Relaxed structures: Fm-3m Na2S(111) on R-3 MnTiO3(0001)

4 cells of Na2S(111) on 3 of MnTiO3(0001), with [01-1] along [10-10]; the film is strained by −3.3% and −3.3% in the plane and +2.2% along its normal. The learned potential PET-MAD placed the film on the substrate, for up to three pairs of terminations. DFT then relaxed up to 6 Å on each side of the interface, with the rest of the substrate held and the rest of the film rigid, and the same atoms of each slab alone.

The interface (24 Mn, 40 Na, 72 O, 20 S and 24 Ti atoms), relaxed in r2SCAN+rVV10:
180
Lattice="0 8.8559 0 -7.6695 -4.428 0 0 0 50.4" pbc="T T F"
Mn -5.116 -0.001 7.318
Mn -0.003 -0.001 7.318
Mn -2.56 4.427 7.318
O -6.019 -1.655 7.596
O -3.23 0.045 7.594
O -6.096 1.609 7.594
O -0.983 1.609 7.594
O -3.463 2.773 7.596
O -5.787 4.473 7.594
O -0.673 4.473 7.594
O -3.54 6.037 7.594
O -0.906 7.2 7.596
Ti -2.56 -1.476 8.394
Ti -5.116 2.952 8.394
Ti -0.003 2.952 8.394
Ti -5.116 -2.952 8.912
Ti -2.559 1.476 8.912
Ti -0.003 5.904 8.912
O -6.808 -2.814 9.765
O -4.146 -1.554 9.764
O -6.943 -0.06 9.764
O -1.83 -0.06 9.764
O -4.251 1.614 9.765
O -6.702 2.873 9.764
O -1.589 2.873 9.764
O -4.387 4.368 9.764
O -1.695 6.042 9.765
Mn -5.113 0.001 10.696
Mn 0 0.001 10.696
Mn -2.557 4.429 10.696
Mn -2.557 -1.475 11.267
Mn -5.113 2.953 11.267
Mn 0 2.953 11.267
O -5.793 -1.405 12.165
O -3.556 0.113 12.165
O -5.99 1.292 12.165
O -0.877 1.292 12.165
O -3.237 3.023 12.165
O -6.112 4.542 12.165
O -0.999 4.541 12.165
O -3.433 5.72 12.165
O -0.68 7.45 12.165
Ti -5.113 -2.952 12.998
Ti -2.557 1.476 12.998
Ti 0 5.904 12.998
Ti -5.113 0 13.547
Ti 0 0 13.547
Ti -2.557 4.428 13.547
O -6.67 -3.066 14.379
O -4.433 -1.547 14.379
O -6.792 0.184 14.379
O -1.679 0.184 14.379
O -4.114 1.362 14.379
O -6.989 2.881 14.379
O -1.876 2.882 14.379
O -4.236 4.612 14.379
O -1.557 5.79 14.379
Mn -2.557 -1.476 15.279
Mn -5.113 2.952 15.279
Mn 0 2.952 15.279
Mn -5.113 -2.952 15.98
Mn -2.557 1.476 15.98
Mn 0 5.904 15.98
O -6.112 -1.363 16.88
O -3.433 -0.184 16.88
O -5.793 1.546 16.88
O -0.68 1.547 16.88
O -3.556 3.066 16.88
O -5.99 4.244 16.88
O -0.877 4.244 16.88
O -3.237 5.974 16.88
O -0.999 7.493 16.88
Ti -5.113 0 17.713
Ti 0 0 17.713
Ti -2.557 4.428 17.713
Ti -2.557 -1.476 18.261
Ti -5.113 2.952 18.261
Ti 0 2.952 18.261
O -6.989 -3.023 19.094
O -4.236 -1.292 19.094
O -6.67 -0.114 19.094
O -1.557 -0.114 19.094
O -4.433 1.405 19.094
O -6.792 3.136 19.094
O -1.679 3.136 19.094
O -4.114 4.314 19.094
O -1.876 5.834 19.094
Mn -7.668 1.473 19.964
Mn -2.551 1.471 20.004
Mn -5.111 5.899 19.978
Mn -5.086 -0.018 20.703
Mn -7.661 4.427 20.704
Mn -2.552 4.411 20.703
O -6.089 1.587 21.545
O -5.985 -1.674 21.612
O -3.208 0.035 21.61
O -0.973 1.592 21.61
O -3.434 2.749 21.605
O -5.776 4.464 21.619
O -0.66 4.466 21.563
O -3.522 6.013 21.628
O -0.877 7.184 21.567
Ti -7.668 -1.479 22.473
Ti -5.106 2.9 22.46
Ti -2.509 7.381 22.486
Ti -7.651 1.443 22.91
Ti -5.081 5.888 22.926
Ti -2.546 1.463 22.986
O -4.243 1.47 23.748
O -7.027 -0.079 23.769
O -1.713 -0.021 23.758
O -6.614 2.732 23.77
O -1.675 2.923 23.753
O -1.6 6.13 23.792
O -6.731 -2.785 23.864
O -4.116 -1.644 23.881
O -4.434 4.377 23.873
Mn -7.489 4.329 24.54
Mn -5.226 -0.123 24.629
Mn -2.549 4.578 24.602
Na -4.813 2.611 25.539
Na -2.294 -1.081 25.61
Na -0.475 2.744 25.572
Na -5.126 5.858 25.885
S -6.073 -0.672 26.908
S -6.758 3.883 26.872
S -2.645 5.459 26.914
S -2.618 1.409 27.036
Na -0.019 5.826 27.527
Na -3.71 -0.816 28.078
Na -0.152 1.549 28.098
Na -3.951 3.471 28.094
Na -6.365 -0.756 29.779
Na -6.532 3.615 29.771
Na -2.552 5.725 29.782
Na -2.607 1.382 29.861
S -3.843 -0.868 30.833
S -0.029 1.424 30.835
S -3.92 3.59 30.834
S -0.034 5.811 30.766
Na -5.153 1.382 31.807
Na -1.318 3.596 31.807
Na -5.153 5.81 31.807
Na -1.318 8.024 31.807
Na -3.873 -0.832 33.657
Na -0.038 1.382 33.657
Na -3.873 3.596 33.657
Na -0.038 5.81 33.657
S -5.152 1.382 34.644
S -1.318 3.596 34.644
S -5.152 5.81 34.644
S -1.318 8.024 34.644
Na -6.431 -0.832 35.628
Na -2.596 1.382 35.628
Na -6.431 3.596 35.628
Na -2.596 5.81 35.628
Na -5.151 1.382 37.479
Na -1.317 3.596 37.479
Na -5.151 5.81 37.479
Na -1.317 8.024 37.479
S -6.431 -0.832 38.465
S -2.596 1.382 38.465
S -6.431 3.596 38.465
S -2.596 5.81 38.465
Na -3.874 -0.835 39.446
Na -0.039 1.38 39.446
Na -3.874 3.593 39.446
Na -0.039 5.807 39.446
Na -6.427 -0.824 41.272
Na -2.593 1.39 41.272
Na -6.427 3.604 41.272
Na -2.593 5.818 41.272
S -3.871 -0.824 42.294
S -0.036 1.39 42.294
S -3.871 3.604 42.294
S -0.036 5.818 42.294
Na -5.15 1.386 43.22
Na -1.315 3.6 43.22
Na -5.15 5.814 43.22
Na -1.315 8.028 43.22

The strained slab of Fm-3m Na2S(111) alone (40 Na and 20 S atoms), relaxed in r2SCAN+rVV10:
60
Lattice="0 8.8559 0 -7.6695 -4.428 0 0 0 30.24" pbc="T T F"
Na -1.282 3.543 6.549
Na -1.285 7.973 6.549
Na -5.118 1.332 6.551
Na -5.122 5.761 6.56
S -6.393 -0.885 7.477
S -2.559 1.331 7.479
S -6.394 3.543 7.481
S -2.559 5.757 7.479
Na -3.836 -0.884 8.498
Na -0.005 1.331 8.501
Na -3.838 3.541 8.5
Na -0.003 5.757 8.5
Na -6.397 -0.88 10.321
Na -2.564 1.332 10.32
Na -6.397 3.55 10.319
Na -2.562 5.763 10.319
S -3.84 -0.88 11.308
S -0.005 1.335 11.307
S -3.839 3.549 11.307
S -0.004 5.763 11.307
Na -5.118 1.336 12.278
Na -1.283 3.55 12.278
Na -5.118 5.764 12.278
Na -1.283 7.978 12.278
Na -3.838 -0.878 14.129
Na -0.004 1.336 14.129
Na -3.838 3.55 14.129
Na -0.004 5.764 14.129
S -5.118 1.336 15.116
S -1.283 3.55 15.116
S -5.118 5.764 15.116
S -1.283 7.978 15.116
Na -6.396 -0.878 16.1
Na -2.562 1.336 16.1
Na -6.396 3.55 16.1
Na -2.562 5.764 16.1
Na -5.117 1.336 17.95
Na -1.282 3.55 17.95
Na -5.117 5.764 17.95
Na -1.282 7.978 17.95
S -6.396 -0.878 18.937
S -2.561 1.336 18.937
S -6.396 3.55 18.937
S -2.561 5.764 18.937
Na -3.839 -0.88 19.917
Na -0.005 1.334 19.917
Na -3.839 3.548 19.917
Na -0.005 5.762 19.917
Na -6.393 -0.87 21.743
Na -2.558 1.344 21.743
Na -6.393 3.558 21.743
Na -2.558 5.772 21.743
S -3.837 -0.87 22.765
S -0.002 1.345 22.765
S -3.837 3.558 22.765
S -0.002 5.772 22.765
Na -5.116 1.341 23.691
Na -1.281 3.555 23.691
Na -5.116 5.769 23.691
Na -1.281 7.983 23.691
